Relaxed point defects in Cu2AsLiS4 (I-4)

Each is one defect in a periodic cell, named by the atoms that it adds and removes. Nearby atoms may have rearranged, and its site needn't be the most stable one. Unless it was free, the lattice is the bulk crystal's, which may come from another functional.

One interstitial Li atom (As16Cu32Li17S64, charge +1), relaxed in r2SCAN:
129
Lattice="10.548 10.548 0 -10.548 10.548 0 0 10.548 10.7038" pbc="T T T"
Cu 0.012 0.047 0.007
As -2.641 2.66 0
As 2.641 2.651 0.008
Cu -5.28 5.289 -0.001
Cu -0.004 5.282 0
As -7.913 7.921 0.006
As -2.634 7.909 0.001
Cu -5.298 10.524 0.009
As -2.63 13.04 0.001
Li -2.64 15.826 0.043
S 1.307 3.88 1.293
S -1.32 6.664 1.297
S 3.956 6.679 1.306
S -3.969 9.136 1.293
S 1.316 9.136 1.299
S 6.543 9.219 1.313
S -6.586 11.944 1.295
S -1.288 11.877 1.319
S 3.937 11.962 1.303
S 9.224 11.958 1.296
S -3.959 14.381 1.278
S 1.298 14.418 1.302
S 6.574 14.432 1.292
S 3.947 17.215 1.298
S -1.331 17.268 1.283
S 1.293 19.702 1.288
Cu -0.003 2.648 2.678
Li 2.629 5.27 2.678
Cu -0.005 7.907 2.676
Cu 5.262 7.939 2.683
Li -2.649 10.498 2.701
Li 2.638 10.534 2.674
Cu -5.307 13.19 2.704
Cu 0.004 13.167 2.684
Cu 5.269 13.199 2.676
Li 2.642 15.803 2.678
Li 7.91 15.809 2.678
Cu 0.026 18.469 2.707
Cu 5.266 18.458 2.678
Li -2.629 21.12 2.699
Li 2.636 21.083 2.674
Li -2.637 15.811 2.79
S 1.242 22.419 4.05
S 1.243 6.6 4.061
S -1.228 9.211 4.072
S 4.029 9.23 4.071
S -4.026 11.872 4.052
S 1.255 11.863 4.058
S 6.509 11.883 4.06
S -6.523 14.507 4.069
S -1.219 14.48 4.074
S 4.038 14.495 4.071
S 9.309 14.495 4.068
S 1.256 17.137 4.056
S 6.52 17.147 4.054
S -4.048 17.163 4.063
S -1.243 19.771 4.064
S 4.04 19.771 4.061
As -5.281 10.565 5.348
Cu -7.919 13.193 5.348
Cu -2.648 13.198 5.349
As 5.27 15.838 5.349
Cu 2.631 18.477 5.347
As 0.005 21.1 5.348
As 0.002 5.28 5.35
Cu -2.643 7.92 5.353
Cu 2.628 7.928 5.356
As 0 10.559 5.353
As 5.272 10.559 5.357
Cu 2.634 13.196 5.353
Cu 7.902 13.2 5.354
As -5.282 15.835 5.364
As 0.007 15.829 5.361
Cu -2.637 18.468 5.351
S -1.323 11.808 6.634
S 3.94 11.786 6.643
S -3.96 14.584 6.646
S 1.32 14.578 6.649
S 6.577 14.577 6.649
S -6.611 17.068 6.645
S -1.332 17.059 6.639
S 3.931 17.061 6.635
S 9.224 17.068 6.642
S -3.968 19.838 6.641
S 1.315 19.852 6.647
S 6.591 19.868 6.637
S -1.336 22.326 6.631
S 3.937 22.34 6.642
S 1.32 25.131 6.645
S 1.313 9.313 6.65
Li -0.004 7.913 8.024
Cu -2.653 10.595 8.002
Cu 2.633 10.553 8.026
Li 0.006 13.177 8.035
Cu -7.915 15.825 8.026
Cu -2.64 15.826 8.026
Cu 2.632 15.828 8.026
Cu 7.9 15.83 7.995
Li -5.277 18.441 8.036
Li 0.008 18.433 8.025
Li 5.234 18.478 7.984
Cu -2.629 21.059 8.001
Cu 2.63 21.101 8.023
Li -5.271 23.702 8.024
Li 0.03 23.693 7.99
Li 5.265 23.73 8.024
S 1.417 11.867 9.417
S -1.391 14.511 9.403
S 3.884 14.495 9.387
S -3.872 17.129 9.415
S 1.407 17.125 9.42
S 6.662 17.189 9.402
S -6.678 19.777 9.403
S -1.383 19.763 9.401
S 3.882 19.792 9.409
S 9.173 19.861 9.381
S -3.887 22.328 9.396
S 1.399 22.4 9.42
S 6.666 22.425 9.415
S -1.388 25.009 9.395
S 3.877 25.065 9.407
S 1.402 27.697 9.399
Cu 5.203 15.833 10.695
As 2.639 18.466 10.7
As 7.9 18.621 10.7
Cu 0.018 21.067 10.696
Cu 5.244 21.148 10.698
As 2.632 23.748 10.699
Cu 0.062 26.382 10.695

One Cu vacancy (As16Cu31Li16S64, charge -1), relaxed in r2SCAN:
127
Lattice="10.548 10.548 0 -10.548 10.548 0 0 10.548 10.7038" pbc="T T T"
Cu 0.001 5.272 0.001
As -2.636 7.915 0.006
As 2.64 7.914 0.001
Cu -5.289 10.548 -0.001
Cu -0.003 10.553 0.001
Cu 5.283 10.556 0.002
As -2.637 13.187 0.002
As 2.639 13.187 0.005
As 7.915 13.2 0.043
Cu -5.28 15.825 0.016
Cu -0.008 15.834 0.001
As 2.64 18.449 0.047
S 9.214 11.981 1.247
S 1.326 19.656 1.243
S 1.337 3.882 1.282
S -1.312 6.667 1.297
S 3.949 6.669 1.308
S 1.306 9.148 1.293
S 6.58 9.131 1.283
S -3.967 9.15 1.295
S -1.319 11.935 1.299
S 3.954 11.934 1.301
S -6.589 11.951 1.289
S -3.961 14.417 1.301
S 1.299 14.416 1.292
S 6.559 14.449 1.293
S -1.347 17.206 1.288
S 3.979 17.178 1.299
Cu -0.021 2.649 2.63
Li -7.935 10.515 2.617
Li 7.942 10.547 2.617
Cu 0.021 18.445 2.631
Cu -0.002 7.916 2.685
Cu 5.274 7.914 2.678
Li -2.633 10.53 2.689
Li 2.636 10.529 2.688
Cu -5.276 13.18 2.676
Cu -0.002 13.177 2.685
Cu 5.276 13.185 2.677
Li -7.911 15.806 2.683
Li -2.629 15.801 2.684
Li 2.641 15.797 2.679
Li 7.911 15.806 2.677
Cu 5.27 18.454 2.677
S 6.533 11.856 4.036
S 1.238 17.132 4.049
S -1.222 19.756 4.032
S 4.026 19.77 4.044
S 1.238 22.422 4.019
S 1.25 6.6 4.065
S -1.23 9.219 4.082
S 4.038 9.214 4.075
S -4.028 11.866 4.065
S 1.243 11.861 4.072
S -6.506 14.488 4.064
S -1.237 14.479 4.078
S 4.037 14.481 4.076
S 9.325 14.494 4.058
S -4.027 17.14 4.052
S 6.526 17.146 4.063
Cu -7.924 13.183 5.333
Cu 7.914 13.188 5.336
Cu -2.629 18.471 5.333
Cu 2.628 18.464 5.337
As 0.003 21.099 5.32
As 5.268 21.09 5.349
As -0.003 5.285 5.36
Cu 2.628 7.926 5.371
As 0.001 10.551 5.389
As 5.282 10.556 5.35
Cu -2.635 13.177 5.373
Cu 2.63 13.184 5.37
As -5.273 15.825 5.354
As 0.006 15.816 5.362
As 5.276 15.824 5.356
Cu 7.911 18.468 5.368
S 6.599 14.57 6.642
S -6.605 17.057 6.647
S -1.333 17.059 6.635
S 3.937 17.06 6.636
S -3.949 19.846 6.638
S 1.312 19.851 6.635
S -1.327 22.326 6.628
S 3.937 22.332 6.633
S 1.319 25.121 6.641
S 1.325 9.311 6.682
S -1.34 11.771 6.681
S 3.949 11.775 6.653
S -3.957 14.576 6.652
S 1.306 14.561 6.672
S 9.227 17.069 6.665
S 6.585 19.856 6.658
Cu -2.639 15.823 8.028
Cu 2.635 15.818 8.029
Cu 7.908 15.823 8.03
Li -5.273 18.448 8.027
Li 0 18.443 8.022
Li 5.272 18.436 8.033
Cu -2.635 21.096 8.021
Cu 2.63 21.093 8.02
Li -5.269 23.718 8.033
Li 0.003 23.71 8.02
Li 5.276 23.708 8.027
Cu 2.632 26.369 8.03
Li 0.01 13.143 8.093
Cu -7.904 21.119 8.075
Cu 7.898 21.066 8.078
Li -0.011 29.015 8.091
S -1.406 14.512 9.416
S 3.91 14.526 9.406
S -3.869 17.135 9.409
S 1.4 17.129 9.415
S 6.646 17.1 9.42
S -6.664 19.748 9.418
S -1.389 19.779 9.406
S 3.883 19.786 9.408
S -3.87 22.392 9.419
S 1.402 22.398 9.417
S 6.674 22.428 9.429
S -1.387 25.047 9.404
S 3.881 25.044 9.397
S 1.416 27.669 9.429
S 1.439 11.875 9.467
S 9.12 19.757 9.459
As 2.649 13.19 10.67
Cu -5.276 15.825 10.689
As 7.903 18.459 10.666
